Relaxed surfaces of Al2Te2S (Pmmn)

Miller indices refer to the conventional cell with roughly a = 12.4 Å, b = 4.0 Å, c = 5.9 Å. A slab's termination, or an adsorbate's site, needn't be the most stable one. Unless it was free, the lattice is the bulk crystal's, which may come from another functional.

A (001) slab (12 Al, 6 S and 12 Te atoms), relaxed in r2SCAN+rVV10:
30
Lattice="4.079 0 0 0 12.1141 0 0 0 29.2348" pbc="T T F"
S 3.059 3.029 7.116
Te 3.059 7.062 7.2
Te 3.059 11.11 7.2
Al 3.059 1.336 8.491
Al 3.059 4.721 8.491
Al 1.02 7.374 8.898
Al 1.02 10.797 8.898
Te 1.02 1.017 10.191
Te 1.02 5.04 10.191
S 1.02 9.086 10.262
S 3.059 3.029 13.028
Te 3.059 7.089 13.134
Te 3.059 11.082 13.134
Al 3.059 1.32 14.397
Al 3.059 4.737 14.397
Al 1.02 7.377 14.837
Al 1.02 10.794 14.837
Te 1.02 1.032 16.1
Te 1.02 5.025 16.1
S 1.02 9.086 16.207
S 3.059 3.029 18.973
Te 3.059 7.074 19.044
Te 3.059 11.097 19.044
Al 3.059 1.317 20.337
Al 3.059 4.74 20.337
Al 1.02 7.393 20.744
Al 1.02 10.778 20.744
Te 1.02 1.005 22.035
Te 1.02 5.052 22.035
S 1.02 9.086 22.119

A (001) slab (16 Al, 8 S and 16 Te atoms), relaxed in r2SCAN+rVV10 with the first 14 atoms held:
40
Lattice="4.079 0 0 0 12.1141 0 0 0 35.094" pbc="T T F"
Al 3.059 1.323 14.387
Al 3.059 4.734 14.387
Al 1.02 7.38 14.848
Al 1.02 10.791 14.848
Te 1.02 1.048 16.121
Te 1.02 5.009 16.121
S 1.02 9.086 16.246
S 3.059 3.029 18.848
Te 3.059 7.105 18.973
Te 3.059 11.066 18.973
Al 3.059 1.323 20.246
Al 3.059 4.734 20.246
Al 1.02 7.38 20.707
Al 1.02 10.791 20.707
S 3.059 3.029 7.119
Te 3.059 7.064 7.204
Te 3.059 11.107 7.204
Al 3.059 1.334 8.493
Al 3.059 4.723 8.493
Al 1.02 7.374 8.903
Al 1.02 10.797 8.903
Te 1.02 1.017 10.193
Te 1.02 5.04 10.193
S 1.02 9.086 10.267
S 3.059 3.029 13.012
Te 3.059 7.096 13.143
Te 3.059 11.075 13.143
Te 1.02 1.039 21.951
Te 1.02 5.018 21.951
S 1.02 9.086 22.082
S 3.059 3.029 24.827
Te 3.059 7.074 24.901
Te 3.059 11.097 24.901
Al 3.059 1.317 26.191
Al 3.059 4.74 26.191
Al 1.02 7.391 26.601
Al 1.02 10.78 26.601
Te 1.02 1.007 27.89
Te 1.02 5.05 27.89
S 1.02 9.086 27.975
